Relaxed structures: amorphous SiO2/HfO2 with an oxide layer of 75% Dy and 25% Te

Each slab has the added oxide between SiO2 below and HfO2 above. Learned potentials melted, quenched and relaxed it. DFT then relaxed only its middle, for up to 12 steps.

A slab (Dy6Hf24O109Si24Te2), relaxed in r2SCAN:
165
Lattice="10.5 0 0 0 10.5 0 0 0 30" pbc="T T F"
O 8.882 0.385 5.265
O 0.942 1.291 5.359
O 3.593 0.827 5.492
O 0.524 9.231 5.488
O 6.196 0.616 5.578
O 0.556 6.672 5.72
Si 10.387 0.167 5.845
O 2.601 3.229 6
Si 7.65 1.052 6.111
Si 2.325 1.642 6.101
O 7.774 2.646 6.058
O 9.667 4.363 6.216
O 2.803 8.039 6.224
Si 1.197 8.036 6.34
O 5.389 7.23 6.407
Si 4.857 0.524 6.476
O 7.023 5.058 6.481
Si 8.195 3.984 6.837
O 4.294 5.002 6.812
Si 0.125 5.529 6.786
Si 5.708 5.776 7.069
Si 4.173 8.086 7.085
Si 2.924 4.26 7.216
O 4.696 9.592 7.177
O 1.544 5.079 7.446
O 10.269 0.291 7.455
O 7.701 0.554 7.663
O 2.305 1.253 7.704
O 4.858 1.587 7.734
O 9.619 6.216 7.88
O 0.794 8.129 7.938
O 8.339 3.732 8.434
O 8.791 8.791 8.36
Si 8.999 10.402 8.366
Si 3.509 1.893 8.611
O 3.242 3.494 8.621
O 3.883 7.493 8.579
Si 9.894 7.629 8.616
O 5.988 5.991 8.657
Si 5.05 6.994 9.604
O 9.413 0.432 9.821
Si 8.252 3.734 10.047
O 5.797 8.415 9.959
O 3.596 1.319 10.111
O 10.032 7.258 10.186
O 6.918 2.87 10.483
O 8.257 5.256 10.596
O 9.496 2.914 10.705
Si 10.028 1.397 10.943
O 1.141 1.484 10.886
O 4.496 6.375 10.955
O 7.056 10.465 11.139
Si 8.895 6.642 11.185
Si 6.651 8.922 11.221
Si 2.646 1.64 11.391
O 7.813 7.817 11.375
Te 6.13 1.743 11.796
O 3.01 3.1 11.997
O 9.646 0.768 12.387
O 3.047 0.57 12.579
O 9.474 6.369 12.645
O 5.779 8.707 12.638
O 5.483 3.395 12.755
Dy 4.228 6.936 13.001
O 7.404 1.835 13.152
Si 3.965 3.548 13.276
Si 8.87 1.373 13.676
Dy 0.829 6.241 13.748
O 2.42 7.684 13.749
O 1.343 4.171 13.819
O 9.528 2.844 13.998
O 3.828 4.99 13.979
Si 2.755 1.02 14.116
O 1.206 1.489 14.19
Si 6.111 8.958 14.275
O 3.606 2.403 14.457
Si 0.565 2.963 14.462
O 7.606 8.243 14.526
O 6.053 0.007 14.625
Te 7.813 6.323 14.567
O 4.979 7.999 14.894
O 8.812 0.502 15.031
O 9.549 6.313 15.271
O 2.991 10.442 15.284
O 1.512 6.219 15.789
Dy 2.943 7.991 16.024
O 7.567 2.897 16.123
O 0.57 3.213 16.074
Hf 6.818 1.041 16.232
O 6.943 6.041 16.183
Dy 2.72 4.524 16.377
O 4.998 1.613 17.023
Hf 9.287 2.993 17.028
O 4.062 6.232 16.997
Dy 9.783 9.757 16.965
Hf 3.058 0.774 17.174
O 1.013 8.294 17.21
O 6.833 9.839 17.23
Hf 0 6.496 17.265
O 8.897 7.781 17.518
O 1.186 0.428 17.652
O 8.673 1.114 17.692
O 9.137 4.835 17.804
Hf 5.843 6.075 17.805
O 2.831 2.757 17.866
O 3.757 9.554 17.903
O 1.525 5.273 18.072
O 5.744 4.252 18.455
Hf 5.696 9.716 18.82
O 10.18 2.744 18.908
O 6.256 7.718 18.85
Hf 4.759 2.649 18.956
O 9.862 9.552 19.236
O 5.923 1.109 19.356
O 10.348 6.688 19.49
Hf 8.452 7.885 19.49
Dy 1.614 9.646 19.547
O 3.201 1.109 19.721
Hf 9.17 0.985 19.77
Hf 1.619 2.646 19.814
Hf 9.175 4.451 19.878
Hf 1.741 5.923 19.928
O 3.211 4.229 19.955
O 7.725 5.991 20.025
O 2.751 7.714 19.988
O 7.474 9.65 20.052
O 7.97 2.76 20.173
O 0.585 1.005 20.444
O 0.596 4.326 20.611
O 5.014 9.564 21.026
O 5.059 2.685 21.133
O 5.047 6.139 21.202
O 8.473 0.817 21.718
Hf 3.986 7.852 21.732
O 8.491 7.895 21.668
Hf 4.017 0.849 21.756
O 2.587 2.552 21.796
Hf 4.104 4.416 21.84
O 8.453 4.464 21.799
O 2.622 9.682 21.785
O 2.628 6.052 21.853
Hf 6.987 2.624 22.071
Hf 6.986 6.127 22.07
Hf 6.986 9.625 22.074
O 6.096 0.874 22.696
O 0.071 2.615 22.727
O 6.098 4.375 22.689
O 0.071 6.12 22.73
O 6.096 7.875 22.698
O 0.07 9.619 22.739
Hf 9.508 0.873 23.443
Hf 9.51 4.373 23.431
Hf 9.508 7.873 23.439
O 3.149 0.871 23.617
O 3.151 4.375 23.615
O 3.153 7.873 23.627
Hf 1.822 2.62 23.664
Hf 1.823 6.121 23.666
Hf 1.823 9.618 23.669
O 8.294 2.622 23.79
O 8.292 6.117 23.786
O 8.292 9.619 23.796
O 0.783 0.873 24.512
O 0.783 4.368 24.503
O 0.782 7.867 24.511

A slab (Dy6Hf24O109Si24Te2), relaxed in r2SCAN:
165
Lattice="10.5 0 0 0 10.5 0 0 0 29" pbc="T T F"
O 8.595 2.858 5.091
O 0.786 3.398 5.267
O 10.207 0.818 5.356
O 5.875 2.416 5.413
O 2.65 5.409 5.43
O 3.262 2.797 5.566
O 3.583 8.041 5.639
O 1.741 9.798 5.632
Si 10.053 2.413 5.694
O 4.184 0.282 5.852
Si 7.246 3.088 5.993
Si 2.167 3.931 5.971
O 9.866 8.601 6.05
Si 4.482 1.883 6.097
O 5.073 6.066 6.204
Si 3.532 6.531 6.244
O 7.477 7.368 6.241
Si 3.209 9.513 6.227
Si 0.245 10.005 6.166
O 7.181 4.684 6.275
Si 6.567 6.095 6.778
Si 8.673 8.107 7.074
O 10.048 2.59 7.304
O 7.49 2.323 7.402
O 2.063 4.099 7.605
O 4.572 2.184 7.686
O 2.935 6.519 7.764
O 3.147 9.309 7.829
O 0.291 10.341 7.756
O 8.343 9.506 7.868
Si 8.811 2.454 8.324
O 8.938 7.068 8.343
O 6.499 6.269 8.399
Si 2.335 5.307 8.676
Si 9.527 10.202 8.766
O 9.077 1.149 9.228
Si 5.14 1.601 9.151
Si 7.697 6.803 9.331
Si 3.025 9.828 9.399
O 3.916 0.648 9.54
O 8.702 3.586 9.473
O 1.032 5.739 9.509
O 6.428 0.812 9.739
O 3.425 4.844 9.741
O 5.256 3.015 9.975
O 9.79 9.271 10.045
O 1.668 0.043 10.076
O 7.13 8.015 10.233
O 3.371 8.563 10.304
O 8.263 5.851 10.453
Si 4.333 4.03 10.759
Si 8.793 4.396 10.857
Si 0.811 5.803 11.134
O 5.287 5.258 11.318
O 10.273 4.569 11.489
O 10.492 7.157 11.453
Si 10.089 8.686 11.507
Si 1.254 0.47 11.574
Dy 3.841 7.171 11.767
Si 7.239 8.132 11.848
Te 6.725 0.649 11.912
O 0.126 1.556 11.856
O 2.173 5.864 11.936
O 4.915 1.095 12.024
O 3.546 3.294 11.97
O 7.676 4.098 12.033
O 6.145 9.291 12.162
O 8.676 8.702 12.341
O 0.702 9.56 12.276
Si 6.476 5.146 12.477
O 6.833 6.757 12.612
O 2.437 0.969 12.678
Si 3.77 1.923 12.829
O 3.517 8.073 13.597
O 5.733 4.604 13.734
O 6.777 0.784 13.881
Dy 0.342 1.655 14.07
O 4.169 2.139 14.371
O 9.124 2.707 14.917
O 9.729 10.432 15.004
Si 2.943 8.053 15.066
O 1.352 8.715 15.177
Te 10.008 8.307 15.448
Hf 8.049 1.021 15.497
O 1.569 2.589 15.476
Dy 4.992 3.994 15.576
O 2.902 6.561 15.713
Dy 4.952 0.477 15.757
Dy 9.039 4.651 15.97
O 7.03 5.59 15.955
O 3.615 9.234 15.959
O 6.443 2.398 16.098
O 10.495 6.421 16.061
O 6.928 9.871 16.203
O 3.312 1.114 17.232
O 3.111 4.3 17.193
O 10.156 8.812 17.246
Hf 1.828 5.93 17.31
Hf 1.814 2.605 17.396
Dy 1.852 9.799 17.432
O 8.416 1.312 17.49
O 0.386 4.257 17.557
O 0.563 1.051 17.724
O 5.583 4.238 17.776
Hf 6.609 6.086 17.819
O 5.352 7.754 17.753
O 5.78 0.747 18.001
O 8.168 4.533 18.018
O 2.148 7.747 18.03
Hf 6.91 2.586 18.195
Hf 6.773 9.33 18.156
O 7.971 7.476 18.283
Hf 4.185 0.905 19.248
Hf 9.642 0.933 19.17
Hf 4.142 4.298 19.246
O 2.964 5.901 19.228
Hf 9.687 8.087 19.225
O 3.127 9.711 19.222
O 3.033 2.613 19.275
Hf 9.721 4.206 19.304
Hf 3.936 7.806 19.258
O 8.365 9.76 19.294
O 8.371 2.582 19.605
O 10.447 6.17 19.564
O 0.385 2.635 19.74
O 5.551 6.026 19.702
O 0.364 9.652 19.696
O 5.568 2.609 19.753
O 5.536 9.461 19.763
O 4.375 0.857 21.37
O 9.625 0.863 21.364
O 4.371 4.361 21.368
O 9.62 4.363 21.365
O 4.374 7.861 21.371
O 9.623 7.855 21.367
O 1.651 0.856 21.566
O 6.903 0.857 21.557
O 1.649 4.358 21.57
O 6.898 4.357 21.558
O 1.651 7.851 21.569
O 6.9 7.858 21.559
Hf 5.785 2.607 21.849
Hf 5.784 6.107 21.848
Hf 0.536 2.607 21.852
Hf 0.534 6.104 21.858
Hf 0.538 9.605 21.851
Hf 5.784 9.608 21.852
Hf 8.372 0.857 22.947
Hf 8.369 4.357 22.949
Hf 8.369 7.856 22.95
Hf 3.122 0.855 22.955
Hf 3.123 4.355 22.956
Hf 3.122 7.854 22.958
O 4.415 2.606 23.321
O 9.663 2.609 23.32
O 4.418 6.107 23.324
O 9.664 6.106 23.329
O 4.415 9.61 23.327
O 9.664 9.61 23.318
O 1.973 2.606 23.382
O 7.222 2.607 23.375
O 1.975 6.104 23.388
O 7.222 6.108 23.373
O 1.973 9.603 23.381
O 7.223 9.608 23.375

A slab (Dy6Hf24O109Si24Te2), relaxed in r2SCAN:
165
Lattice="10.5 0 0 0 10.5 0 0 0 29" pbc="T T F"
O 2.804 2.815 5.114
O 8.186 3.61 5.096
O 4.209 0.537 5.325
O 5.684 2.677 5.262
O 0.268 4.088 5.435
O 9.304 6.249 5.352
O 7.726 0.898 5.479
O 0.856 7.983 5.537
Si 4.201 2.12 5.687
Si 7.235 2.443 5.77
Si 9.264 4.665 5.769
O 3.549 8.567 5.845
O 8.827 8.846 5.778
O 6.186 9.282 5.758
Si 1.425 3.113 6.006
Si 9.853 7.605 6.088
Si 4.667 9.713 6.146
Si 7.643 9.903 6.171
O 0.707 1.694 6.4
Si 2.077 8.446 6.52
O 1.689 9.894 7.125
O 4.124 2.274 7.293
O 8.797 4.752 7.323
O 7.365 2.613 7.392
O 1.978 3.761 7.391
Si 0.971 0.713 7.683
O 10.065 7.369 7.715
O 4.688 10.034 7.734
O 2.145 7.383 7.753
O 7.71 10.076 7.782
Si 2.926 2.761 8.26
Si 7.881 3.848 8.31
O 10.11 0.345 8.445
O 1.993 1.491 8.69
Si 0.854 7.152 8.718
O 6.604 4.579 8.96
Si 8.715 10.248 9.007
Si 4.545 9.748 9.35
O 8.845 3.404 9.542
O 3.592 3.546 9.474
O 0.882 5.716 9.481
O 3.51 8.712 9.798
O 8.599 8.818 9.783
O 0.714 8.246 9.934
O 4.394 0.819 10.02
O 6.739 6.907 10.03
O 6.071 9.45 9.994
O 8.212 0.788 10.162
Si 6.472 5.379 10.361
Si 7.161 8.39 10.433
Si 3.799 4.075 10.959
O 5.022 5.12 11.006
Si 8.884 3.832 11.098
Si 1.014 5.385 11.056
O 2.393 4.662 11.441
O 7.643 4.834 11.374
Si 4.669 1.261 11.512
O 10.316 4.402 11.514
Si 0.87 8.246 11.538
Si 7.813 1.208 11.637
O 6.255 1.414 11.877
O 4.177 2.799 11.931
O 8.71 2.505 12.036
O 0.899 6.684 12
O 7.426 8.388 12.059
O 2.14 8.978 12.156
O 10.061 8.874 12.315
O 4.026 0.336 12.661
O 8.326 0.215 12.855
Si 8.593 9.058 12.929
O 1.405 0.823 13.077
Si 2.563 10.201 13.113
O 3.912 5.105 13.712
Dy 10.123 1.204 14.118
O 6.321 6.521 14.228
Te 1.48 4.073 14.422
Dy 4.906 3.216 14.467
O 8.505 8.893 14.527
O 6.994 2.713 14.567
O 10.184 3.309 14.589
O 2.851 9.679 14.611
Te 4.578 6.439 14.832
O 2.752 2.726 14.898
Dy 6.859 0.242 15.527
Dy 7.747 7.184 15.798
O 0.785 1.254 15.937
Hf 8.259 3.362 15.917
O 8.731 1.333 16.009
O 5.036 1.484 15.997
O 5.104 4.991 16.017
O 8.777 5.27 15.986
Dy 2.844 0.656 16.067
O 1.501 4.88 16.061
O 6.034 8.742 16.075
O 6.852 3.322 17.54
Dy 0.008 5.372 17.605
O 6.661 0.087 17.746
Hf 10.412 1.344 17.676
O 9.528 3.25 17.736
O 6.639 6.781 17.734
O 9.206 7.251 17.744
O 1.356 7.147 17.801
O 1.422 10.146 17.81
O 4.153 6.91 17.887
O 9.319 10.164 17.934
O 4.089 10.383 17.851
O 4.178 3.383 17.98
Hf 5.424 8.618 17.995
Hf 5.372 1.683 18.148
Hf 5.338 5.153 18.126
Hf 0.17 8.631 18.409
O 1.601 1.911 18.818
O 1.641 5.006 19.176
Hf 8.111 3.383 19.337
Hf 2.688 6.861 19.321
Hf 2.764 3.408 19.42
Hf 7.971 6.851 19.366
Hf 2.75 10.311 19.398
Hf 7.939 10.436 19.402
O 6.815 5.032 19.527
O 6.823 8.651 19.457
O 6.804 1.743 19.616
O 9.316 5.187 19.719
O 4.046 1.554 19.837
O 9.343 1.583 19.773
O 4.104 5.189 19.836
O 4.074 8.683 19.774
O 1.562 8.623 19.87
O 9.301 8.584 19.934
O 2.921 3.374 21.49
O 8.172 3.382 21.493
O 2.926 6.88 21.489
O 8.174 6.878 21.495
O 2.924 10.385 21.493
O 8.176 10.379 21.494
O 0.2 3.38 21.689
O 5.45 3.377 21.687
O 0.202 6.878 21.683
O 5.452 6.88 21.691
O 0.202 10.379 21.691
O 5.454 10.379 21.684
Hf 4.335 1.627 21.977
Hf 9.588 1.628 21.977
Hf 4.339 5.128 21.973
Hf 9.586 5.129 21.978
Hf 4.34 8.63 21.975
Hf 9.588 8.628 21.978
Hf 1.673 3.377 23.077
Hf 6.921 3.377 23.077
Hf 1.674 6.877 23.072
Hf 6.924 6.878 23.08
Hf 1.674 10.378 23.079
Hf 6.923 10.378 23.077
O 8.215 1.631 23.448
O 2.968 5.128 23.443
O 2.968 8.63 23.445
O 0.525 1.629 23.505
O 2.967 1.63 23.453
O 5.774 1.628 23.503
O 0.527 5.131 23.503
O 5.776 5.128 23.502
O 8.217 5.13 23.453
O 0.527 8.626 23.503
O 5.777 8.632 23.505
O 8.218 8.628 23.451

A slab (Dy6Hf24O109Si24Te2), relaxed in r2SCAN:
165
Lattice="10.5 0 0 0 10.5 0 0 0 29" pbc="T T F"
O 7.322 1.73 5.149
O 6.641 9.567 5.229
O 9.236 10.458 5.258
O 7.495 7.1 5.415
O 0.609 8.67 5.374
O 7.77 4.581 5.467
O 1.306 0.767 5.618
Si 7.697 0.242 5.702
O 10.034 6.24 5.681
O 4.83 7.526 5.817
O 2.22 6.694 5.875
Si 0.179 10.134 5.912
Si 6.352 8.117 5.961
O 3.028 2.708 6.088
Si 7.357 3.101 6.056
Si 8.454 5.959 6.057
O 4.219 4.967 6.177
Si 0.727 7.261 6.175
Si 3.73 6.478 6.441
O 5.844 3.1 6.673
Si 1.938 1.7 6.79
Si 4.263 3.494 6.844
O 8.655 2.882 6.984
O 7.672 0.173 7.336
O 6.643 8.289 7.544
O 0.143 10.117 7.543
O 0.671 2.4 7.591
O 8.443 6.073 7.69
O 0.541 7.594 7.775
O 2.887 0.908 7.876
O 3.634 6.554 8.039
Si 9.725 2.888 8.172
Si 7.491 9.409 8.345
O 3.903 3.24 8.436
Si 0.024 8.908 8.623
O 10.012 4.357 8.806
O 8.912 8.849 8.844
Si 3.555 1.787 9.127
Si 9.084 5.655 9.101
O 9.163 1.949 9.402
Si 3.402 6.667 9.644
O 6.637 9.692 9.636
O 4.93 1.097 9.706
O 7.769 5.319 9.979
O 9.902 6.67 10.031
O 0.751 8.969 10.03
O 4.122 8.058 10.12
O 1.914 6.697 10.279
O 2.618 2.068 10.391
O 4.119 5.442 10.493
Si 5.994 0.282 10.6
Si 0.574 7.505 10.791
Si 8.689 1.923 10.948
O 7.309 1.085 11.166
Si 7.76 4.845 11.512
O 8.465 3.386 11.569
Si 4.488 8.349 11.663
O 5.348 9.736 11.742
O 9.942 1.405 11.902
O 6.212 4.566 11.894
Si 4.874 5.447 11.941
Dy 3.028 2.762 12.295
O 5.239 7.02 12.258
O 0.147 7.83 12.292
O 4.913 1.726 12.47
O 3.131 8.514 12.568
O 0.653 3.791 12.65
O 8.397 5.726 12.668
O 1.892 6.118 12.955
Si 0.083 2.261 13.128
O 4.031 4.642 13.084
O 1.508 1.72 13.691
Si 1.054 4.979 13.686
Si 2.454 7.5 13.654
Te 5.045 0.659 14
O 9.425 2.442 14.269
Dy 9.698 7.857 14.278
O 10.299 5.602 14.509
Dy 7.994 4.825 14.62
O 3.649 6.971 14.645
O 1.442 8.153 14.723
O 6.663 1.32 14.816
O 4.167 2.043 15.028
O 1.888 4.384 14.993
O 7.626 6.918 15.069
O 8.359 9.574 15.301
Dy 4.13 5.01 15.41
O 5.246 9.121 15.42
O 6.116 4.156 15.503
Hf 8.813 1.036 15.632
Dy 2.098 2.147 16.054
Hf 6.828 8.347 16.119
O 0.149 0.983 16.314
Dy 3.4 8.358 16.335
O 2.525 10.375 16.352
Hf 5.798 2.381 16.546
Hf 0.48 5.409 16.525
O 10.029 7.291 16.516
O 9.012 4.768 16.624
O 7.931 2.25 16.92
O 3.913 3.364 17.143
O 2.456 6.158 17.148
O 0.809 3.607 17.318
O 5.244 7.061 17.25
O 5.301 0.603 17.416
Hf 1.183 10.319 17.742
O 9.712 9.672 17.872
Hf 8.111 4.037 18.208
O 7.328 8.497 18.166
O 6.163 3.445 18.341
Hf 9.215 7.555 18.304
O 1.995 8.489 18.304
O 1.904 1.521 18.454
O 7.77 6.026 18.743
O 0.34 6.186 18.68
Te 2.157 6.596 19.037
Hf 4.264 3.501 19.134
Hf 5.94 6.925 19.12
Hf 5.51 0.048 19.263
O 7.283 0.777 19.311
Hf 0.833 3.066 19.276
O 2.391 4.382 19.41
O 9.573 4.002 19.457
Hf 8.939 10.391 19.567
O 4.857 5.323 19.786
O 4.984 8.601 19.784
O 10.107 1.408 19.873
O 4.512 1.631 19.92
O 9.589 8.49 20.021
O 0.863 3.297 21.569
O 6.112 3.301 21.562
O 0.865 6.802 21.568
O 6.113 6.798 21.561
O 0.865 10.299 21.573
O 6.114 10.299 21.562
O 3.582 3.299 21.754
O 8.837 3.301 21.762
O 3.587 6.8 21.762
O 8.835 6.803 21.757
O 3.586 10.302 21.755
O 8.839 10.299 21.762
Hf 4.702 1.551 22.042
Hf 4.7 5.049 22.044
Hf 9.95 5.053 22.048
Hf 4.703 8.552 22.042
Hf 9.954 1.55 22.054
Hf 9.955 8.55 22.053
Hf 7.364 3.299 23.149
Hf 7.363 6.799 23.147
Hf 7.366 10.298 23.148
Hf 2.116 3.298 23.152
Hf 2.116 6.799 23.153
Hf 2.121 10.299 23.154
O 0.822 1.551 23.53
O 6.07 1.552 23.515
O 0.819 5.054 23.52
O 6.066 5.05 23.519
O 0.824 8.549 23.528
O 6.071 8.551 23.516
O 3.266 1.55 23.571
O 8.511 1.55 23.575
O 3.261 5.046 23.573
O 8.509 5.052 23.572
O 8.512 8.547 23.575
O 3.267 8.553 23.572

A slab (Dy6Hf24O109Si24Te2), relaxed in r2SCAN:
165
Lattice="10.5 0 0 0 10.5 0 0 0 29" pbc="T T F"
O 2.17 0.05 5.21
O 4.675 0.869 5.235
O 9.89 1.242 5.169
O 7.197 1.579 5.412
O 4.207 8.718 5.572
O 5.341 3.475 5.69
Si 3.661 10.243 5.84
Si 0.76 0.581 5.862
O 4.379 6.017 5.949
Si 5.706 1.906 5.955
O 2.787 3.875 6.052
Si 8.631 1.666 6.162
Si 4.265 4.461 6.404
Si 4.683 7.5 6.562
O 0.191 9.733 6.569
O 0.354 4.46 6.72
O 1.183 1.843 6.788
O 8.65 3.185 6.752
O 6.298 7.531 6.824
Si 1.56 3.396 6.999
O 8.454 5.859 7.126
O 8.646 0.603 7.405
Si 9.352 4.511 7.355
O 3.704 10.429 7.465
O 5.608 1.663 7.572
Si 7.62 7.162 7.71
O 8.622 8.437 7.707
Si 9.533 9.768 7.712
O 3.813 7.754 7.918
O 4.452 4.374 8.028
Si 4.726 0.668 8.495
O 2.054 3.38 8.544
O 9.582 4.357 8.951
Si 3.611 3.388 9.063
O 10.27 9.909 9.105
O 7.179 6.731 9.227
O 5.812 10.364 9.333
O 3.938 1.794 9.363
Si 3.419 7.881 9.532
O 2.151 8.917 9.774
O 4.841 8.253 10.245
Si 0.81 9.72 10.298
Si 9.194 3.928 10.432
O 3.963 4.097 10.445
O 2.894 6.626 10.437
O 9.112 2.337 10.628
Si 5.98 9.368 10.584
O 1.366 0.678 10.716
O 7.753 4.63 10.826
Si 7.553 6.29 10.752
O 7.546 8.908 10.768
O 9.088 6.795 11.124
O 10.318 4.53 11.454
O 10.322 9.141 11.5
Si 3.761 3.779 12.002
O 6.515 6.484 11.975
Si 8.708 9.222 11.959
O 5.571 9.966 12.012
O 2.799 2.456 12.077
Si 2.618 6.548 12.059
O 8.479 0.311 12.22
Si 1.626 1.315 12.181
Si 9.069 1.797 12.177
Si 10.06 5.973 12.181
O 1.006 6.696 12.383
O 3.066 5.091 12.608
O 0.142 1.751 12.712
O 5.127 3.34 12.752
O 3.402 7.665 12.931
O 2.403 0.239 13.079
O 8.163 2.768 13.054
Dy 4.694 1.041 13.24
O 8.275 8.467 13.326
Dy 6.971 4.572 13.422
O 9.214 5.759 13.547
Dy 5.702 8.117 13.454
O 1.583 3.233 14.425
Dy 2.324 9.045 14.458
O 4.497 9.68 14.577
O 5.809 6.401 14.787
O 3.723 1.874 14.974
Te 10.243 3.266 14.998
Dy 9.012 7.266 15.242
O 6.28 0.952 15.309
Si 2.86 3.136 15.44
O 3.743 4.458 15.392
O 7.765 4.179 15.497
O 0.431 8.167 15.593
O 10.201 1.512 15.886
O 2.974 7.595 16.023
Hf 4.299 6.174 16.132
O 7.624 8.755 16.165
Hf 4.607 0.567 16.335
O 0.137 4.503 16.327
Dy 8.091 0.65 16.354
O 2.475 10.351 16.399
O 2.247 2.817 16.901
Te 7.248 4.415 17.33
O 8.273 6.161 17.297
Hf 1.462 7.998 17.419
Hf 1.294 0.978 17.612
O 4.815 2.12 17.571
O 8.044 2.606 17.707
O 5.455 6.725 17.733
O 3.077 5.637 17.823
O 5.131 9.656 17.751
Hf 6.756 8.395 17.909
O 0.29 9.689 17.939
O 0.45 6.391 18.025
Hf 1.343 4.412 18.125
O 0.241 2.641 18.233
O 7.861 10.232 18.323
O 2.854 8.128 18.948
O 2.693 0.773 19.031
O 8.052 4.581 19.235
Hf 9.312 6.292 19.312
Hf 4.186 2.663 19.378
Hf 9.248 2.838 19.44
Hf 4.207 6.332 19.373
O 8.052 7.898 19.351
O 2.53 3.685 19.479
Hf 9.381 9.602 19.483
Hf 4.017 9.769 19.492
O 5.103 4.515 19.834
O 10.061 0.955 19.939
O 10.469 4.535 19.859
O 5.269 8.044 19.939
O 5.164 0.923 20.016
O 10.478 7.949 19.985
O 4.005 2.717 21.576
O 9.256 2.71 21.572
O 3.998 6.226 21.58
O 9.25 6.22 21.573
O 3.996 9.724 21.577
O 9.246 9.721 21.57
O 1.283 2.718 21.764
O 6.533 2.719 21.764
O 1.276 6.22 21.771
O 6.525 6.221 21.774
O 1.274 9.721 21.771
O 6.524 9.72 21.772
Hf 0.162 0.97 22.056
Hf 5.412 0.971 22.059
Hf 0.167 4.466 22.055
Hf 5.416 4.468 22.06
Hf 0.161 7.971 22.057
Hf 5.409 7.972 22.065
Hf 2.749 2.718 23.158
Hf 8 2.715 23.155
Hf 2.747 6.22 23.162
Hf 8 6.218 23.157
Hf 2.745 9.722 23.161
Hf 7.997 9.719 23.157
O 4.04 0.971 23.533
O 9.29 0.965 23.53
O 4.044 4.469 23.529
O 9.295 4.465 23.523
O 4.038 7.976 23.537
O 9.29 7.97 23.527
O 1.598 0.974 23.586
O 6.85 0.972 23.585
O 1.603 4.468 23.584
O 6.855 4.467 23.585
O 1.598 7.971 23.584
O 6.851 7.97 23.587
